Relaxed structures: P-31c Ti3O(0001) on Fm-3m LaN(100)

3 cells of Ti3O(0001) on 5 of LaN(100), with [11-20] along [001]; the film is strained by +3.2% and −0.7% in the plane and −0.6% along its normal. The learned potential PET-MAD placed the film on the substrate, for up to three pairs of terminations. DFT then relaxed up to 6 Å on each side of the interface, with the rest of the substrate held and the rest of the film rigid, and the same atoms of each slab alone.

The interface (45 La, 45 N, 18 O and 54 Ti atoms), relaxed in r2SCAN+rVV10:
162
Lattice="3.7406 3.7406 0 -11.2218 7.4812 0 0 0 50.4" pbc="T T F"
La 0.002 0.002 7.294
La -3.738 3.743 7.294
La 0.002 3.743 7.294
La -7.479 7.484 7.294
La -3.738 7.484 7.294
N -1.877 1.858 7.387
N -5.617 5.598 7.387
N -1.877 5.598 7.387
N -9.358 9.339 7.387
N -5.617 9.339 7.387
N -0.004 0.003 9.739
N -3.744 3.743 9.739
N -0.004 3.743 9.739
N -7.485 7.484 9.739
N -3.744 7.484 9.739
La -1.867 1.871 9.82
La -5.608 5.611 9.82
La -1.867 5.611 9.82
La -9.349 9.352 9.82
La -5.608 9.352 9.82
La 0 0 12.415
N -1.87 1.87 12.415
N 1.87 1.87 12.415
La -3.741 3.741 12.415
La 0 3.741 12.415
N -5.611 5.611 12.415
N -1.87 5.611 12.415
La -7.481 7.481 12.415
La -3.741 7.481 12.415
N -5.611 9.351 12.415
N 0 0 15.06
La -1.87 1.87 15.06
La 1.87 1.87 15.06
N -3.741 3.741 15.06
N 0 3.741 15.06
La -5.611 5.611 15.06
La -1.87 5.611 15.06
N -7.481 7.481 15.06
N -3.741 7.481 15.06
La -5.611 9.351 15.06
La 0 0 17.705
N -1.87 1.87 17.705
N 1.87 1.87 17.705
La -3.741 3.741 17.705
La 0 3.741 17.705
N -5.611 5.611 17.705
N -1.87 5.611 17.705
La -7.481 7.481 17.705
La -3.741 7.481 17.705
N -5.611 9.351 17.705
N 0 0 20.35
La -1.87 1.87 20.35
La 1.87 1.87 20.35
N -3.741 3.741 20.35
N 0 3.741 20.35
La -5.611 5.611 20.35
La -1.87 5.611 20.35
N -7.481 7.481 20.35
N -3.741 7.481 20.35
La -5.611 9.351 20.35
La 0 0 22.995
N -1.87 1.87 22.995
N 1.87 1.87 22.995
La -3.741 3.741 22.995
La 0 3.741 22.995
N -5.611 5.611 22.995
N -1.87 5.611 22.995
La -7.481 7.481 22.995
La -3.741 7.481 22.995
N -5.611 9.351 22.995
La -1.863 1.878 25.414
N -0.02 0.026 25.647
N -3.716 3.721 25.647
La -5.608 5.606 25.577
La -1.886 5.625 25.591
La -9.338 9.338 25.59
La -5.615 9.354 25.577
N -7.479 7.473 25.69
N -3.752 7.482 25.688
N 0.002 3.743 25.772
La -0.089 0.085 28.02
La -3.656 3.653 28.02
La 0.034 3.776 28.245
La -7.414 7.405 28.164
La -3.822 7.545 28.165
N -5.406 5.367 28.297
N -1.95 5.662 28.293
N -9.298 9.272 28.293
N -5.849 9.565 28.296
N -1.638 2.103 29.265
Ti -5.233 5.17 30.217
Ti -2.037 5.765 30.21
Ti -9.201 9.182 30.21
Ti -6.038 9.738 30.215
Ti -0.879 0.885 30.645
Ti -2.86 2.856 30.646
Ti -0.031 3.708 30.875
Ti -7.076 7.121 30.862
Ti -4.114 7.872 30.862
Ti -4.661 3.284 32.746
Ti -7.935 10.3 32.74
Ti -3.827 6.095 32.77
Ti -8.865 7.396 32.768
Ti 0.406 2.023 32.868
Ti -1.716 4.145 32.865
Ti 1.178 4.917 32.89
Ti -6.66 5.409 32.885
Ti -5.814 8.302 32.895
O -3.379 4.5 34.047
O -10.464 7.836 34.048
O 1.658 3.277 34.064
O -0.467 5.391 34.067
O -8.327 5.799 34.089
O -5.428 6.629 34.091
Ti -0.863 0.766 35.298
Ti -2.982 2.871 35.289
Ti 0.016 3.752 35.327
Ti -4.96 4.998 35.311
Ti -2.117 5.77 35.277
Ti -7.104 7.018 35.31
Ti -4.213 7.856 35.301
Ti -9.202 9.095 35.267
Ti -6.224 10.001 35.31
Ti 0.34 2.032 37.518
Ti -4.647 3.279 37.518
Ti -1.778 4.046 37.501
Ti 1.204 4.92 37.529
Ti -6.766 5.293 37.501
Ti -3.783 6.167 37.529
Ti -8.771 7.414 37.529
Ti -5.894 8.266 37.518
Ti -8.013 10.281 37.501
O -1.31 2.426 38.756
O 1.592 3.263 38.762
O -3.395 4.51 38.762
O -8.383 5.757 38.762
O -2.557 7.414 38.756
O -7.544 8.661 38.756
Ti -0.916 0.77 39.976
Ti -2.935 2.884 39.99
Ti -0.068 3.659 39.962
Ti -5.056 4.906 39.962
Ti -2.163 5.758 39.976
Ti -7.15 7.005 39.976
Ti -4.182 7.872 39.99
Ti -9.169 9.118 39.99
Ti -6.303 9.894 39.962
Ti 0.405 1.99 42.232
Ti -4.582 3.237 42.232
Ti -1.763 4.161 42.244
Ti 1.08 4.835 42.223
Ti -6.751 5.408 42.244
Ti -3.908 6.082 42.223
Ti -8.895 7.329 42.223
Ti -5.829 8.224 42.232
Ti -7.998 10.395 42.244
O 1.563 3.223 43.167
O -3.424 4.47 43.167
O -0.529 5.32 43.167
O -8.412 5.717 43.167
O -5.516 6.567 43.167
O -10.504 7.814 43.167

The strained slab of P-31c Ti3O(0001) alone (18 O and 54 Ti atoms), relaxed in r2SCAN+rVV10:
72
Lattice="3.7406 3.7406 0 -11.2218 7.4812 0 0 0 25.6" pbc="T T F"
Ti -0.591 1.042 6.543
Ti -2.688 3.129 6.543
Ti 0.186 3.913 6.515
Ti -4.801 5.16 6.515
Ti -1.838 6.029 6.543
Ti -6.825 7.277 6.543
Ti -3.935 8.117 6.543
Ti -8.923 9.363 6.543
Ti -6.048 10.148 6.515
Ti 0.616 2.243 8.716
Ti -4.372 3.489 8.716
Ti -1.483 4.341 8.713
Ti 1.362 5.088 8.663
Ti -6.47 5.588 8.713
Ti -3.625 6.334 8.663
Ti -8.613 7.581 8.663
Ti -5.618 8.477 8.716
Ti -7.717 10.575 8.713
O 1.854 3.488 9.951
O -3.133 4.735 9.951
O -0.242 5.575 9.954
O -8.12 5.982 9.951
O -5.229 6.822 9.954
O -10.217 8.069 9.954
Ti -0.652 0.988 11.184
Ti -2.747 3.069 11.177
Ti 0.24 3.964 11.21
Ti -4.747 5.211 11.21
Ti -1.898 5.976 11.185
Ti -6.886 7.223 11.184
Ti -3.993 8.056 11.177
Ti -8.981 9.303 11.177
Ti -5.994 10.198 11.21
Ti 0.559 2.234 13.404
Ti -4.429 3.481 13.404
Ti -1.56 4.249 13.387
Ti 1.423 5.122 13.415
Ti -6.547 5.496 13.387
Ti -3.565 6.369 13.415
Ti -8.552 7.616 13.415
Ti -5.676 8.468 13.404
Ti -7.794 10.483 13.387
O -1.091 2.629 14.642
O 1.81 3.465 14.648
O -3.177 4.712 14.648
O -8.164 5.959 14.648
O -2.338 7.616 14.642
O -7.326 8.863 14.642
Ti 0.15 3.862 15.848
Ti -4.837 5.109 15.848
Ti -6.084 10.096 15.848
Ti -0.697 0.973 15.861
Ti -2.717 3.086 15.876
Ti -1.944 5.96 15.861
Ti -6.932 7.207 15.861
Ti -3.963 8.074 15.876
Ti -8.951 9.321 15.876
Ti 0.624 2.192 18.118
Ti -4.364 3.439 18.118
Ti -1.545 4.363 18.13
Ti 1.298 5.037 18.108
Ti -6.532 5.61 18.13
Ti -3.689 6.284 18.108
Ti -8.677 7.531 18.108
Ti -5.611 8.427 18.118
Ti -7.779 10.598 18.13
O 1.782 3.425 19.052
O -3.205 4.672 19.052
O -0.311 5.522 19.053
O -8.193 5.919 19.052
O -5.298 6.769 19.053
O -10.286 8.016 19.053

The interface (45 La, 45 N, 18 O and 54 Ti atoms), relaxed in r2SCAN+rVV10:
162
Lattice="3.7406 3.7406 0 -11.2218 7.4812 0 0 0 50.4" pbc="T T F"
La 0.002 0.002 6.986
La -3.738 3.743 6.986
La 0.002 3.743 6.986
La -7.479 7.484 6.986
La -3.738 7.484 6.986
N -1.877 1.858 7.079
N -5.617 5.598 7.079
N -1.877 5.598 7.079
N -9.358 9.339 7.079
N -5.617 9.339 7.079
N -0.004 0.003 9.431
N -3.744 3.743 9.431
N -0.004 3.743 9.431
N -7.485 7.484 9.431
N -3.744 7.484 9.431
La -1.867 1.871 9.512
La -5.608 5.611 9.512
La -1.867 5.611 9.512
La -9.349 9.352 9.512
La -5.608 9.352 9.512
La 0 0 12.107
N -1.87 1.87 12.107
N 1.87 1.87 12.107
La -3.741 3.741 12.107
La 0 3.741 12.107
N -5.611 5.611 12.107
N -1.87 5.611 12.107
La -7.481 7.481 12.107
La -3.741 7.481 12.107
N -5.611 9.351 12.107
N 0 0 14.752
La -1.87 1.87 14.752
La 1.87 1.87 14.752
N -3.741 3.741 14.752
N 0 3.741 14.752
La -5.611 5.611 14.752
La -1.87 5.611 14.752
N -7.481 7.481 14.752
N -3.741 7.481 14.752
La -5.611 9.351 14.752
La 0 0 17.397
N -1.87 1.87 17.397
N 1.87 1.87 17.397
La -3.741 3.741 17.397
La 0 3.741 17.397
N -5.611 5.611 17.397
N -1.87 5.611 17.397
La -7.481 7.481 17.397
La -3.741 7.481 17.397
N -5.611 9.351 17.397
N 0 0 20.042
La -1.87 1.87 20.042
La 1.87 1.87 20.042
N -3.741 3.741 20.042
N 0 3.741 20.042
La -5.611 5.611 20.042
La -1.87 5.611 20.042
N -7.481 7.481 20.042
N -3.741 7.481 20.042
La -5.611 9.351 20.042
La 0 0 22.687
N -1.87 1.87 22.687
N 1.87 1.87 22.687
La -3.741 3.741 22.687
La 0 3.741 22.687
N -5.611 5.611 22.687
N -1.87 5.611 22.687
La -7.481 7.481 22.687
La -3.741 7.481 22.687
N -5.611 9.351 22.687
La -5.625 9.335 25.237
La -1.904 1.865 25.295
La -5.617 5.628 25.291
La -1.874 5.576 25.295
N -7.418 7.544 25.25
La -9.332 9.343 25.291
N -3.666 3.685 25.414
N -0.056 3.816 25.414
N -11.175 7.513 25.438
N -3.711 7.53 25.436
N -5.528 5.831 27.655
N -9.126 9.429 27.656
La -7.485 7.474 27.815
La 0.061 3.587 27.904
La -3.889 3.799 27.905
La 3.713 3.728 27.973
La -3.749 7.451 27.972
N -2.182 1.864 28.196
N -1.872 5.297 28.197
N -5.504 9.454 28.28
O -0.129 1.815 29.943
O -1.92 7.353 29.942
Ti -2.105 2.086 30.099
Ti -1.645 5.374 30.099
O -6.982 7.974 30.05
Ti -5.629 9.328 30.194
Ti 0.702 3.179 31.059
Ti -4.296 4.438 31.059
Ti -6.321 6.515 31.107
Ti -8.44 8.633 31.11
Ti 0.016 0.283 31.155
Ti -3.453 7.488 31.155
Ti -3.847 2.689 33.118
Ti -1.044 3.627 33.116
Ti -8.159 6.792 33.129
Ti 1.897 4.375 33.184
Ti -3.097 5.63 33.179
Ti -5.155 7.737 33.245
Ti -7.216 9.797 33.246
Ti 1.091 1.509 33.292
Ti -5.961 4.824 33.292
O -2.668 3.983 34.419
O 0.244 4.804 34.42
O 2.35 2.752 34.462
O -7.636 5.234 34.462
O -4.721 6.077 34.462
O -9.721 7.315 34.461
Ti -0.156 0.227 35.67
Ti -2.264 2.325 35.664
Ti 0.716 3.199 35.689
Ti -4.272 4.446 35.689
Ti -1.403 5.214 35.67
Ti -6.39 6.461 35.67
Ti -3.511 7.313 35.664
Ti -8.498 8.559 35.664
Ti -5.519 9.433 35.689
Ti 1.065 1.499 37.887
Ti -3.923 2.746 37.887
Ti -1.054 3.514 37.87
Ti 1.929 4.387 37.898
Ti -6.041 4.761 37.87
Ti -3.059 5.634 37.898
Ti -8.046 6.881 37.898
Ti -5.17 7.733 37.887
Ti -7.288 9.748 37.87
O -0.587 1.891 39.123
O 2.316 2.732 39.133
O -2.672 3.979 39.133
O -7.659 5.226 39.133
O -1.834 6.879 39.123
O -6.821 8.126 39.123
Ti 0.654 3.122 40.34
Ti -4.334 4.369 40.34
Ti -5.581 9.357 40.34
Ti -0.195 0.231 40.358
Ti -2.216 2.351 40.356
Ti -1.442 5.218 40.358
Ti -6.429 6.465 40.358
Ti -3.463 7.338 40.356
Ti -8.45 8.585 40.356
Ti 1.863 4.291 42.538
Ti -3.124 5.538 42.538
Ti -8.112 6.785 42.538
Ti 1.099 1.514 42.555
Ti -3.888 2.76 42.555
Ti -1.109 3.529 42.551
Ti -6.096 4.775 42.551
Ti -5.135 7.748 42.555
Ti -7.343 9.763 42.551
O 2.273 2.691 43.541
O -2.714 3.938 43.541
O -7.701 5.185 43.541

The strained slab of P-31c Ti3O(0001) alone (18 O and 54 Ti atoms), relaxed in r2SCAN+rVV10:
72
Lattice="3.7406 3.7406 0 -11.2218 7.4812 0 0 0 26.88" pbc="T T F"
O -0.555 1.924 6.694
O -1.802 6.912 6.694
O -6.79 8.158 6.694
Ti 0.628 3.109 7.639
Ti -4.36 4.356 7.639
Ti -5.607 9.343 7.639
Ti -0.129 0.316 7.674
Ti -2.165 2.344 7.672
Ti -1.376 5.303 7.674
Ti -6.363 6.55 7.674
Ti -3.411 7.332 7.672
Ti -8.399 8.579 7.672
Ti 1.86 4.338 9.82
Ti -3.127 5.584 9.82
Ti -8.115 6.831 9.82
Ti 1.095 1.48 9.866
Ti -3.893 2.727 9.866
Ti -0.998 3.572 9.864
Ti -5.985 4.819 9.864
Ti -5.14 7.715 9.866
Ti -7.232 9.806 9.864
O 2.335 2.727 11.096
O -2.652 3.974 11.096
O 0.245 4.81 11.099
O -7.64 5.22 11.096
O -4.742 6.057 11.099
O -9.73 7.303 11.099
Ti -0.159 0.217 12.331
Ti -2.267 2.316 12.325
Ti -1.406 5.205 12.331
Ti -6.393 6.452 12.331
Ti -3.514 7.303 12.325
Ti -8.501 8.55 12.325
Ti 0.713 3.189 12.351
Ti -4.275 4.436 12.351
Ti -5.522 9.424 12.351
Ti 1.062 1.49 14.549
Ti -3.926 2.737 14.549
Ti -1.057 3.504 14.531
Ti -6.044 4.751 14.531
Ti -5.173 7.724 14.549
Ti -7.291 9.739 14.531
Ti 1.926 4.378 14.559
Ti -3.062 5.625 14.559
Ti -8.049 6.871 14.559
O -0.59 1.882 15.784
O 2.313 2.723 15.794
O -2.675 3.97 15.794
O -7.662 5.217 15.794
O -1.837 6.87 15.784
O -6.824 8.116 15.784
Ti -0.198 0.222 17.02
Ti -2.219 2.341 17.017
Ti 0.651 3.113 17.002
Ti -4.337 4.36 17.002
Ti -1.445 5.209 17.02
Ti -6.432 6.456 17.02
Ti -3.466 7.329 17.017
Ti -8.453 8.576 17.017
Ti -5.584 9.347 17.002
Ti 1.096 1.504 19.216
Ti -3.891 2.751 19.216
Ti -1.112 3.519 19.213
Ti 1.86 4.281 19.199
Ti -6.099 4.766 19.213
Ti -3.127 5.528 19.199
Ti -8.115 6.775 19.199
Ti -5.138 7.739 19.216
Ti -7.346 9.753 19.213
O 2.271 2.682 20.202
O -2.717 3.929 20.202
O -7.704 5.175 20.202
